Relaxed point defects in Ti2Sn3O10 (P-421m)

Each is one defect in a periodic cell, named by the atoms that it adds and removes. Nearby atoms may have rearranged, and its site needn't be the most stable one. Unless it was free, the lattice is the bulk crystal's, which may come from another functional.

Ti in place of one O atom (O79Sn24Ti17, charge +2), loosely relaxed in r2SCAN:
120
Lattice="9.3872 0 0 0 9.3872 0 0 0 15.5526" pbc="T T T"
O 3.273 0.896 0.742
O 7.893 0.902 0.743
Ti 0.008 2.012 0.696
Ti 4.701 2.254 0.698
O 6.135 3.715 0.741
Ti 0.094 4.668 0.724
O 3.274 5.589 0.733
O 7.831 5.689 0.742
Ti 4.716 7.115 0.691
Ti 9.354 7.287 0.68
O 6.132 8.436 0.747
O 1.446 8.478 0.742
O 8.597 3.417 2.07
O 0.858 5.947 2.09
Ti 7.006 0.002 2.245
O 0.976 1.402 2.181
O 5.601 1.373 2.174
O 3.784 3.27 2.167
Ti 6.889 4.715 2.232
O 5.563 6.081 2.189
O 3.781 7.981 2.172
O 8.458 8.012 2.2
Ti 2.416 9.362 2.231
Ti 2.588 4.717 2.269
O 3.238 0.877 3.724
O 7.931 0.969 3.685
Sn 0.034 2.4 3.732
O 1.52 3.789 3.693
O 6.146 3.752 3.72
O 7.896 5.589 3.699
Sn 9.386 6.991 3.736
O 1.474 8.426 3.687
O 6.167 8.501 3.73
Sn 4.694 2.311 3.775
O 3.232 5.673 3.772
Sn 4.712 7.081 3.788
O 0.897 1.426 5.334
O 8.507 3.283 5.341
O 0.885 6.096 5.35
O 8.503 7.964 5.332
Sn 7.088 0.027 5.358
O 5.608 1.413 5.364
O 3.797 3.264 5.351
Sn 2.337 4.679 5.371
Sn 7.045 4.689 5.358
O 5.605 6.121 5.356
O 3.801 7.987 5.371
Sn 2.312 9.364 5.357
O 3.235 0.92 6.955
O 7.959 0.929 6.975
Sn 0.013 2.35 6.969
Sn 4.689 2.336 6.974
O 1.452 3.771 6.977
O 6.14 3.76 6.959
O 3.255 5.624 6.958
O 7.94 5.608 6.967
Sn 4.709 7.049 6.974
Sn 9.376 7.035 6.97
O 1.436 8.455 6.972
O 6.161 8.47 6.954
Sn 2.351 0.001 8.576
O 0.909 1.425 8.582
O 5.593 1.418 8.587
O 3.793 3.272 8.58
O 8.489 3.264 8.584
Sn 2.361 4.714 8.573
Sn 7.038 4.68 8.574
O 0.9 6.121 8.586
O 5.604 6.118 8.581
O 3.804 7.971 8.584
O 8.479 7.959 8.583
Sn 7.04 9.385 8.578
O 3.234 0.923 10.207
O 7.962 0.925 10.197
Sn 0.014 2.348 10.185
Sn 4.682 2.344 10.184
O 1.455 3.77 10.183
O 6.136 3.763 10.203
O 3.261 5.623 10.198
O 7.933 5.611 10.194
Sn 4.714 7.048 10.181
Sn 9.372 7.04 10.19
O 1.43 8.466 10.194
O 6.16 8.469 10.211
Sn 7.089 0.013 11.8
O 5.592 1.43 11.828
O 3.806 3.247 11.842
O 8.52 3.273 11.84
Sn 2.344 4.684 11.774
Sn 7.036 4.696 11.792
O 0.872 6.108 11.827
O 5.585 6.143 11.841
O 3.815 7.975 11.813
Sn 2.31 9.375 11.795
O 0.883 1.459 11.863
O 8.513 7.934 11.863
Ti 4.697 2.28 13.291
Ti 0.02 2.423 13.329
O 3.263 5.717 13.335
Ti 9.38 6.949 13.338
Ti 4.683 7.091 13.278
O 3.282 0.924 13.378
O 7.955 1.017 13.425
O 6.099 3.72 13.38
O 1.46 3.755 13.413
O 7.944 5.619 13.411
O 1.452 8.377 13.414
O 6.108 8.458 13.377
O 0.955 1.382 14.774
O 5.577 1.393 14.803
O 3.794 3.243 14.823
Ti 2.582 4.677 14.765
Ti 6.852 4.712 14.812
O 5.556 6.108 14.804
O 3.806 7.97 14.815
O 8.465 8.027 14.76
Ti 2.371 9.359 14.798
Ti 7.011 9.381 14.792
O 8.65 3.402 14.936
O 0.807 5.975 14.908

Ti in place of one O atom (O79Sn24Ti17, charge +4), loosely relaxed in r2SCAN:
120
Lattice="9.3872 0 0 0 9.3872 0 0 0 15.5526" pbc="T T T"
O 7.894 0.836 0.742
O 3.259 0.911 0.742
Ti 9.368 1.845 0.679
Ti 4.593 2.251 0.7
Ti 0.023 4.627 0.742
O 7.887 5.733 0.74
Ti 4.686 7.188 0.693
Ti 9.321 7.378 0.672
O 6.112 8.442 0.745
O 1.438 8.496 0.741
O 6.168 3.778 0.752
O 3.264 5.615 0.752
O 8.77 3.359 1.995
O 0.834 5.94 2.071
O 0.97 1.362 2.179
O 5.594 1.385 2.16
O 3.781 3.297 2.163
O 5.538 6.102 2.202
O 3.784 7.992 2.173
O 8.453 8.011 2.196
Ti 6.94 0.009 2.282
Ti 2.533 4.749 2.287
Ti 6.782 4.774 2.263
Ti 2.401 9.358 2.27
O 3.23 0.882 3.722
O 7.924 0.969 3.662
Sn 0.054 2.381 3.744
O 6.167 3.747 3.702
O 1.535 3.779 3.694
O 7.903 5.567 3.667
Sn 9.381 6.985 3.737
O 1.483 8.417 3.686
O 6.155 8.495 3.736
Sn 4.685 2.318 3.774
O 3.21 5.692 3.761
Sn 4.685 7.089 3.813
O 0.895 1.409 5.333
O 5.611 1.414 5.347
O 3.815 3.281 5.344
O 8.517 3.28 5.326
O 0.88 6.086 5.34
O 5.606 6.11 5.345
O 8.503 7.962 5.321
Sn 7.095 0.031 5.37
Sn 2.342 4.68 5.382
Sn 7.066 4.693 5.367
O 3.804 7.995 5.386
Sn 2.318 9.365 5.378
O 3.241 0.932 6.956
O 7.963 0.937 6.975
Sn 4.703 2.339 6.972
Sn 0.021 2.351 6.97
O 1.463 3.763 6.977
O 6.16 3.755 6.953
O 3.258 5.632 6.957
O 7.947 5.613 6.968
Sn 4.723 7.042 6.981
Sn 9.385 7.035 6.969
O 1.444 8.45 6.977
O 6.169 8.465 6.951
Sn 2.365 0.001 8.574
O 0.916 1.417 8.579
O 5.602 1.414 8.587
O 3.812 3.283 8.58
O 8.502 3.268 8.584
Sn 2.371 4.713 8.572
Sn 7.049 4.673 8.574
O 0.904 6.112 8.587
O 5.614 6.106 8.583
O 3.818 7.973 8.586
O 8.484 7.96 8.58
Sn 7.046 9.383 8.575
O 3.24 0.931 10.212
O 7.973 0.926 10.2
Sn 0.025 2.346 10.17
Sn 4.694 2.345 10.174
O 1.47 3.76 10.19
O 6.152 3.757 10.213
O 3.265 5.628 10.206
O 7.937 5.613 10.204
Sn 4.726 7.041 10.168
Sn 9.376 7.04 10.177
O 1.435 8.46 10.195
O 6.171 8.462 10.217
Sn 7.095 0.019 11.789
O 5.592 1.433 11.841
Sn 2.352 4.685 11.769
Sn 7.057 4.684 11.79
O 0.857 6.097 11.838
O 3.824 7.973 11.807
Sn 2.321 9.367 11.778
O 0.895 1.447 11.867
O 3.825 3.256 11.857
O 8.539 3.26 11.854
O 5.583 6.126 11.859
O 8.509 7.924 11.876
Ti 4.669 7.074 13.236
Ti 4.68 2.279 13.277
Ti 0.091 2.432 13.292
O 3.228 5.741 13.339
Ti 9.364 6.929 13.315
O 3.289 0.919 13.378
O 7.945 1.009 13.444
O 6.135 3.711 13.399
O 1.467 3.757 13.408
O 7.95 5.595 13.437
O 1.46 8.366 13.407
O 6.092 8.45 13.369
Ti 6.942 0.025 14.736
O 8.465 8.023 14.748
O 0.959 1.344 14.756
O 5.573 1.413 14.825
O 3.785 3.281 14.82
Ti 2.562 4.744 14.802
Ti 6.754 4.761 14.799
O 5.521 6.111 14.803
O 3.794 7.977 14.815
Ti 2.367 9.327 14.763
O 0.784 5.998 14.948
O 8.788 3.34 15.013

Ti in place of one O atom (O79Sn24Ti17, charge +6), loosely relaxed in r2SCAN:
120
Lattice="9.3872 0 0 0 9.3872 0 0 0 15.5526" pbc="T T T"
O 3.333 5.684 0.643
Ti 0.039 1.91 0.701
Ti 4.654 2.214 0.733
Ti 4.732 7.176 0.674
Ti 9.322 7.444 0.651
O 7.964 0.841 0.796
O 3.263 0.93 0.78
O 1.668 3.746 0.781
O 6.143 3.764 0.786
Ti 0.021 4.677 0.828
O 7.853 5.702 0.821
O 6.151 8.435 0.756
O 1.431 8.526 0.779
O 8.688 3.411 2.14
Ti 2.714 4.831 2.066
O 5.61 1.362 2.173
O 3.796 3.295 2.236
O 0.887 5.829 2.175
O 5.467 6.046 2.232
O 3.761 7.95 2.19
O 8.465 7.978 2.216
O 0.976 1.443 2.268
Ti 6.79 4.752 2.299
Ti 6.922 9.307 2.274
Ti 2.436 9.358 2.292
O 3.271 0.854 3.743
O 7.839 0.87 3.719
O 7.861 5.614 3.7
O 1.474 8.427 3.703
O 6.129 8.445 3.75
Sn 9.246 2.241 3.765
Sn 4.718 2.3 3.808
O 6.194 3.718 3.755
O 3.142 5.532 3.763
Sn 0.004 6.98 3.762
Sn 4.647 7.046 3.832
O 0.961 1.509 5.298
O 3.734 3.246 5.341
O 8.596 3.354 5.306
O 0.892 6.023 5.34
O 8.51 7.932 5.349
O 5.599 1.393 5.386
Sn 7.059 4.715 5.393
O 5.537 6.074 5.382
O 3.744 7.917 5.406
Sn 2.321 9.372 5.391
Sn 7.057 9.353 5.408
Sn 2.469 4.794 5.533
O 7.992 0.941 6.95
O 3.244 0.913 6.97
Sn 4.697 2.323 7.002
Sn 0.045 2.374 6.983
O 6.155 3.745 6.957
O 1.491 3.795 7
O 7.944 5.612 6.988
Sn 0.002 7.023 7
Sn 4.741 7.074 7.037
O 1.425 8.463 6.978
O 6.177 8.467 6.997
O 3.301 5.663 7.095
Sn 7.089 0.026 8.597
O 0.932 1.439 8.59
O 5.622 1.415 8.601
O 3.809 3.267 8.604
O 8.512 3.272 8.594
Sn 7.044 4.667 8.596
O 0.919 6.112 8.61
O 5.635 6.12 8.618
O 3.818 7.991 8.623
O 8.495 7.964 8.598
Sn 2.356 9.386 8.596
Sn 2.365 4.691 8.65
O 3.24 0.93 10.238
O 7.998 0.922 10.231
Sn 0.033 2.35 10.191
Sn 4.707 2.329 10.189
O 1.472 3.76 10.246
O 6.152 3.755 10.234
O 3.287 5.63 10.238
O 7.958 5.603 10.222
Sn 9.382 7.038 10.194
Sn 4.735 7.057 10.194
O 1.427 8.469 10.222
O 6.184 8.47 10.225
Sn 2.38 4.704 11.792
Sn 7.062 4.692 11.802
Sn 2.325 9.367 11.802
Sn 7.097 9.384 11.798
O 5.613 1.423 11.853
O 0.893 1.454 11.911
O 3.833 3.247 11.883
O 8.537 3.263 11.873
O 0.886 6.11 11.872
O 5.604 6.142 11.883
O 8.517 7.913 11.908
O 3.823 7.958 11.853
Ti 4.705 2.276 13.267
Ti 0.022 2.395 13.307
Ti 9.354 6.911 13.316
Ti 4.706 7.076 13.267
O 3.302 0.924 13.405
O 7.951 1.025 13.448
O 6.158 3.699 13.413
O 1.453 3.769 13.426
O 3.28 5.682 13.397
O 6.114 8.469 13.407
O 7.971 5.591 13.455
O 1.468 8.37 13.45
Ti 2.564 4.579 14.724
Ti 6.976 0.063 14.765
O 0.945 1.358 14.775
O 3.86 3.266 14.809
Ti 6.798 4.7 14.831
O 5.585 6.121 14.824
O 3.821 7.996 14.84
O 8.468 8.046 14.753
Ti 2.386 9.338 14.767
O 5.601 1.404 14.861
O 0.732 6.007 15.046
O 8.691 3.365 15.07

Ti in place of one O atom (O79Sn24Ti17, charge +3, atomic moments summing to 0.9 μB), loosely relaxed in r2SCAN:
120
Lattice="9.3872 0 0 0 9.3872 0 0 0 15.5526" pbc="T T T"
O 3.274 0.905 0.743
O 7.897 0.871 0.743
Ti 9.375 1.949 0.689
Ti 4.668 2.255 0.698
O 6.139 3.737 0.744
Ti 0.072 4.645 0.732
O 3.271 5.596 0.74
O 7.845 5.686 0.743
Ti 4.705 7.143 0.693
Ti 9.367 7.342 0.68
O 6.121 8.436 0.745
O 1.446 8.492 0.743
O 8.651 3.4 2.043
O 0.847 5.948 2.076
O 0.975 1.393 2.176
O 5.6 1.377 2.168
O 3.785 3.28 2.166
Ti 6.845 4.737 2.243
O 5.555 6.084 2.196
O 3.783 7.987 2.171
O 8.455 8.007 2.19
Ti 6.976 0.003 2.263
Ti 2.569 4.728 2.275
Ti 2.419 9.371 2.251
O 3.237 0.881 3.724
O 7.928 0.965 3.672
Sn 0.039 2.397 3.732
O 6.158 3.749 3.712
O 1.523 3.789 3.691
O 7.898 5.581 3.685
Sn 9.385 6.988 3.733
O 1.477 8.426 3.682
O 6.162 8.497 3.73
Sn 4.693 2.316 3.776
O 3.221 5.683 3.766
Sn 4.699 7.083 3.799
O 0.894 1.422 5.328
O 3.805 3.272 5.347
O 8.509 3.28 5.334
O 0.883 6.094 5.345
O 8.503 7.963 5.325
Sn 7.091 0.028 5.364
O 5.61 1.414 5.357
Sn 2.338 4.68 5.376
Sn 7.055 4.693 5.363
O 5.603 6.116 5.352
O 3.802 7.992 5.376
Sn 2.31 9.364 5.365
O 3.236 0.925 6.953
O 7.962 0.931 6.975
Sn 0.016 2.35 6.969
Sn 4.694 2.337 6.974
O 1.455 3.769 6.977
O 6.146 3.758 6.956
O 3.255 5.628 6.957
O 7.943 5.61 6.968
Sn 4.713 7.047 6.978
Sn 9.378 7.035 6.969
O 1.436 8.455 6.973
O 6.163 8.468 6.951
Sn 2.357 0.002 8.573
O 0.913 1.423 8.581
O 5.596 1.416 8.588
O 3.798 3.276 8.58
O 8.491 3.265 8.584
Sn 2.365 4.714 8.573
Sn 7.04 4.676 8.574
O 0.902 6.118 8.586
O 5.607 6.113 8.583
O 3.807 7.972 8.586
O 8.479 7.958 8.582
Sn 7.041 9.383 8.576
O 3.235 0.925 10.211
O 7.968 0.922 10.199
Sn 0.018 2.347 10.177
Sn 4.685 2.345 10.178
O 1.459 3.767 10.187
O 6.141 3.761 10.209
O 3.261 5.624 10.205
O 7.935 5.611 10.198
Sn 4.716 7.044 10.174
Sn 9.373 7.039 10.183
O 1.429 8.465 10.195
O 6.164 8.466 10.216
Sn 7.092 0.013 11.797
O 5.595 1.432 11.833
O 8.525 3.267 11.846
Sn 2.344 4.681 11.774
Sn 7.047 4.694 11.791
O 0.866 6.106 11.835
O 5.582 6.135 11.85
O 3.817 7.972 11.813
Sn 2.312 9.371 11.788
O 0.887 1.456 11.866
O 3.815 3.251 11.85
O 8.512 7.927 11.872
Ti 4.703 2.29 13.281
Ti 0.044 2.426 13.313
O 3.243 5.728 13.339
Ti 9.376 6.94 13.327
Ti 4.67 7.075 13.261
O 3.29 0.923 13.376
O 7.954 1.007 13.435
O 6.119 3.714 13.388
O 1.46 3.754 13.412
O 7.947 5.612 13.421
O 1.453 8.379 13.418
O 6.101 8.452 13.376
O 0.96 1.374 14.773
O 5.58 1.401 14.811
O 3.797 3.254 14.818
Ti 2.578 4.689 14.781
Ti 6.82 4.735 14.812
O 5.543 6.102 14.803
O 3.801 7.973 14.817
O 8.465 8.019 14.766
Ti 2.387 9.362 14.775
Ti 6.98 9.386 14.767
O 0.794 5.988 14.931
O 8.691 3.377 14.962

Ti in place of one O atom (O79Sn24Ti17, charge +5, atomic moments summing to 0.7 μB), loosely relaxed in r2SCAN:
120
Lattice="9.3872 0 0 0 9.3872 0 0 0 15.5526" pbc="T T T"
Ti 0.038 1.927 0.711
Ti 4.658 2.222 0.731
O 3.327 5.679 0.669
Ti 4.751 7.204 0.692
Ti 9.351 7.437 0.664
O 3.278 0.93 0.775
O 7.963 0.86 0.774
O 1.649 3.744 0.77
O 6.137 3.769 0.778
Ti 0.006 4.674 0.809
O 7.842 5.709 0.797
O 1.457 8.508 0.768
O 6.162 8.458 0.778
O 8.657 3.414 2.073
Ti 2.694 4.82 2.103
O 0.862 5.869 2.132
O 0.976 1.395 2.229
O 5.623 1.386 2.182
O 3.801 3.296 2.231
O 5.501 6.067 2.227
O 3.782 7.972 2.189
O 8.479 7.998 2.213
Ti 6.801 4.747 2.298
Ti 2.427 9.373 2.296
Ti 6.983 9.386 2.307
O 3.259 0.867 3.749
O 7.932 0.956 3.709
O 7.881 5.592 3.701
O 1.488 8.416 3.7
O 6.162 8.483 3.744
Sn 4.714 2.306 3.811
Sn 0.021 2.385 3.799
O 6.176 3.739 3.751
O 3.167 5.575 3.751
Sn 0.001 6.983 3.76
Sn 4.672 7.069 3.826
O 0.872 6.043 5.345
O 8.512 7.947 5.346
Sn 7.09 0.004 5.4
O 0.925 1.432 5.37
O 5.617 1.403 5.383
O 3.761 3.235 5.355
O 8.515 3.299 5.387
Sn 2.37 4.694 5.444
Sn 7.055 4.706 5.402
O 5.569 6.093 5.366
O 3.77 7.943 5.396
Sn 2.32 9.358 5.401
O 3.254 0.9 6.981
O 7.978 0.919 6.99
Sn 0.025 2.345 7.016
Sn 4.7 2.318 7.005
O 1.463 3.766 7.011
O 6.135 3.756 6.974
O 3.268 5.623 6.998
O 7.936 5.615 6.998
Sn 4.724 7.044 7.015
Sn 9.383 7.021 7
O 1.437 8.438 6.992
O 6.168 8.458 6.976
O 0.928 1.417 8.616
O 5.615 1.406 8.609
O 3.803 3.26 8.605
O 8.495 3.257 8.62
Sn 2.37 4.696 8.612
Sn 7.04 4.664 8.6
O 0.915 6.107 8.61
O 5.614 6.105 8.611
O 3.809 7.963 8.612
O 8.49 7.951 8.607
Sn 2.359 9.374 8.599
Sn 7.063 9.381 8.599
O 3.247 0.914 10.239
O 7.987 0.91 10.229
Sn 0.03 2.339 10.208
Sn 4.701 2.327 10.191
O 1.468 3.76 10.227
O 6.142 3.756 10.238
O 3.278 5.62 10.227
O 7.949 5.605 10.223
Sn 4.725 7.044 10.193
Sn 9.386 7.029 10.2
O 1.432 8.457 10.226
O 6.171 8.459 10.234
Sn 2.37 4.691 11.785
Sn 7.058 4.69 11.802
Sn 2.319 9.365 11.806
Sn 7.097 9.381 11.804
O 5.612 1.422 11.855
O 0.893 1.454 11.915
O 3.829 3.242 11.88
O 8.532 3.261 11.88
O 0.884 6.105 11.875
O 5.595 6.136 11.881
O 8.52 7.914 11.905
O 3.816 7.952 11.853
Ti 4.708 2.279 13.271
Ti 0.016 2.403 13.331
Ti 9.353 6.912 13.327
Ti 4.697 7.068 13.271
O 3.304 0.926 13.402
O 6.148 3.705 13.409
O 1.462 3.765 13.426
O 7.957 5.607 13.445
O 3.277 5.676 13.39
O 6.114 8.46 13.406
O 7.951 1.014 13.453
O 1.469 8.377 13.453
Ti 2.565 4.593 14.741
Ti 6.972 0.046 14.775
O 0.946 1.364 14.778
O 3.86 3.269 14.812
Ti 6.79 4.71 14.831
O 5.576 6.126 14.826
O 3.827 7.999 14.838
O 8.475 8.04 14.765
Ti 2.395 9.344 14.772
O 5.602 1.406 14.856
O 8.684 3.381 15.019
O 0.741 6.011 15.015

Sn in place of one O atom (O79Sn25Ti16, charge +2), loosely relaxed in r2SCAN:
120
Lattice="9.3872 0 0 0 9.3872 0 0 0 15.5526" pbc="T T T"
Ti 4.661 2.35 0.643
O 3.322 5.661 0.642
Ti 4.782 7.1 0.601
O 3.338 0.872 0.698
Ti 9.333 2.329 0.713
O 6.1 3.776 0.723
O 7.93 5.63 0.736
Ti 9.315 7.036 0.715
O 1.506 8.404 0.727
O 6.11 8.492 0.738
O 7.909 0.959 0.766
O 1.482 3.873 0.782
O 1.027 1.314 1.805
O 8.487 3.388 2.049
Ti 6.895 4.662 2.113
Ti 2.576 4.883 2.051
Ti 2.533 9.318 2.065
Ti 6.928 0.065 2.175
O 5.584 1.433 2.184
O 3.714 3.308 2.181
O 5.66 6.104 2.162
O 3.757 7.913 2.189
O 8.435 7.988 2.15
O 0.947 6.094 2.264
O 7.83 0.789 3.73
O 3.193 0.905 3.726
Sn 0.348 1.332 3.738
O 6.135 3.828 3.718
Sn 0.242 3.934 3.726
O 3.298 5.564 3.707
O 6.087 8.488 3.724
O 1.267 8.771 3.745
Sn 4.652 2.378 3.76
O 8.118 5.457 3.769
Sn 4.741 7.006 3.751
Sn 9.352 7.164 3.768
O 3.787 7.872 5.349
O 5.554 1.465 5.361
O 3.738 3.269 5.371
O 8.487 3.346 5.429
Sn 6.983 4.682 5.412
Sn 2.364 4.779 5.387
O 5.625 6.147 5.38
O 0.964 6.313 5.363
O 8.413 7.981 5.386
Sn 6.93 9.373 5.393
Sn 2.477 9.348 5.456
O 1.006 1.309 5.665
O 3.363 0.857 7.043
O 7.893 0.959 6.954
Sn 4.677 2.378 7.01
Sn 9.361 2.381 7.028
O 1.402 3.842 6.996
O 6.102 3.803 7.012
O 3.272 5.611 6.996
O 7.935 5.647 6.984
Sn 4.695 7.038 7.028
Sn 9.372 7.084 7.009
O 1.51 8.417 7.023
O 6.086 8.493 7.013
Sn 2.338 0.005 8.618
Sn 7.04 0.047 8.597
O 0.906 1.447 8.619
O 5.618 1.482 8.613
O 3.748 3.272 8.606
O 8.463 3.276 8.63
Sn 2.318 4.714 8.605
Sn 7.056 4.726 8.607
O 0.882 6.143 8.617
O 5.61 6.135 8.613
O 3.776 7.949 8.624
O 8.478 8.006 8.604
O 3.266 0.93 10.21
O 7.949 0.929 10.223
Sn 0.004 2.356 10.225
Sn 4.689 2.373 10.207
O 1.428 3.8 10.223
O 6.114 3.81 10.203
O 3.258 5.624 10.204
O 7.945 5.639 10.222
Sn 4.702 7.056 10.215
Sn 9.374 7.075 10.219
O 1.436 8.487 10.232
O 6.13 8.49 10.199
Sn 2.365 0.029 11.804
Sn 7.02 0.002 11.801
O 5.588 1.466 11.848
O 8.476 3.259 11.843
Sn 2.358 4.72 11.795
Sn 7.022 4.701 11.797
O 5.589 6.157 11.849
O 3.8 7.955 11.849
O 0.896 1.454 11.851
O 3.791 3.256 11.852
O 0.889 6.157 11.858
O 8.488 7.961 11.867
Ti 9.351 2.339 13.329
Ti 4.687 2.357 13.33
Ti 0.007 7.04 13.337
Ti 4.631 7.013 13.328
O 3.295 0.932 13.408
O 7.964 0.951 13.402
O 1.405 3.766 13.368
O 6.092 3.774 13.403
O 3.274 5.641 13.399
O 7.966 5.658 13.385
O 1.42 8.437 13.386
O 6.114 8.473 13.418
O 0.922 1.429 14.736
Ti 2.246 0.026 14.779
Ti 7.041 0.004 14.79
O 5.61 1.461 14.823
O 3.754 3.249 14.816
O 8.477 3.308 14.754
Ti 2.22 4.656 14.789
Ti 7.11 4.691 14.775
O 0.881 6.114 14.812
O 5.632 6.146 14.801
O 3.81 7.953 14.805
O 8.487 7.983 14.844

Sn in place of one O atom (O79Sn25Ti16, charge +4), loosely relaxed in r2SCAN:
120
Lattice="9.3872 0 0 0 9.3872 0 0 0 15.5526" pbc="T T T"
O 7.893 0.766 0.735
O 3.291 0.91 0.747
Ti 9.304 1.849 0.674
Ti 4.669 2.234 0.701
O 6.101 3.778 0.743
Sn 0.33 4.536 0.749
O 3.227 5.548 0.735
O 7.972 5.585 0.74
Ti 4.736 7.154 0.695
Ti 9.346 7.409 0.68
O 6.075 8.45 0.742
O 1.395 8.577 0.74
O 8.516 3.28 2.069
O 0.918 6.117 2.1
O 0.965 1.421 2.158
O 5.617 1.403 2.162
O 3.776 3.296 2.175
Ti 6.877 4.702 2.247
O 5.569 6.082 2.179
O 3.745 7.944 2.174
O 8.407 7.994 2.194
Ti 2.411 9.368 2.261
Ti 6.964 9.385 2.301
Ti 2.641 4.779 2.357
O 3.25 0.884 3.711
O 7.928 0.929 3.676
Sn 0.025 2.394 3.732
O 1.486 3.849 3.651
O 6.151 3.765 3.719
O 7.922 5.564 3.674
Sn 9.381 7.005 3.746
O 1.451 8.476 3.687
O 6.144 8.511 3.742
Sn 4.696 2.323 3.783
O 3.291 5.638 3.817
Sn 4.725 7.084 3.8
O 0.917 1.456 5.322
O 3.772 3.254 5.345
O 8.505 3.276 5.334
O 0.902 6.112 5.344
O 8.483 7.951 5.33
Sn 7.083 0.024 5.385
O 5.618 1.426 5.356
Sn 2.312 4.663 5.402
Sn 7.066 4.703 5.371
O 5.632 6.138 5.354
O 3.788 7.977 5.362
Sn 2.319 9.379 5.369
O 3.25 0.919 6.956
O 7.965 0.92 6.978
Sn 0.007 2.345 6.974
Sn 4.693 2.345 6.975
O 1.432 3.774 6.994
O 6.139 3.772 6.952
O 3.259 5.613 6.955
O 7.961 5.602 6.975
Sn 4.702 7.042 6.976
Sn 9.383 7.041 6.974
O 1.427 8.472 6.967
O 6.141 8.476 6.956
Sn 2.356 0 8.573
O 0.918 1.424 8.58
O 5.602 1.429 8.585
O 3.788 3.275 8.58
O 8.476 3.252 8.588
Sn 2.365 4.72 8.576
Sn 7.04 4.677 8.578
O 0.914 6.134 8.59
O 5.607 6.115 8.581
O 3.79 7.956 8.585
O 8.469 7.957 8.582
Sn 7.028 9.379 8.575
O 3.249 0.92 10.21
O 7.964 0.917 10.187
Sn 0.014 2.336 10.175
Sn 4.685 2.35 10.169
O 1.44 3.768 10.179
O 6.128 3.775 10.219
O 3.263 5.609 10.215
O 7.948 5.607 10.201
Sn 4.706 7.037 10.171
Sn 9.373 7.048 10.18
O 1.426 8.473 10.198
O 6.14 8.472 10.212
Sn 2.309 0.002 11.782
Sn 7.092 0.013 11.769
O 5.601 1.442 11.832
O 8.521 3.258 11.849
Sn 2.313 4.665 11.758
Sn 7.055 4.7 11.79
O 0.875 6.12 11.845
O 3.798 7.956 11.827
O 0.894 1.473 11.869
O 3.789 3.236 11.859
O 5.6 6.155 11.855
O 8.499 7.929 11.865
Ti 4.704 7.107 13.25
Ti 4.709 2.3 13.26
Ti 0.017 2.435 13.327
O 3.302 5.675 13.298
Ti 9.367 6.947 13.324
O 3.308 0.923 13.384
O 7.938 0.973 13.427
O 6.12 3.723 13.387
O 7.975 5.593 13.429
O 1.436 8.422 13.413
O 6.08 8.46 13.351
O 1.424 3.808 13.466
Ti 6.952 0 14.733
Ti 2.668 4.727 14.708
O 0.955 1.398 14.775
O 5.591 1.415 14.819
O 3.797 3.261 14.812
Ti 6.838 4.713 14.823
O 5.565 6.107 14.81
O 3.771 7.94 14.815
O 8.416 8 14.759
Ti 2.394 9.357 14.759
O 8.554 3.228 14.927
O 0.847 6.164 14.906
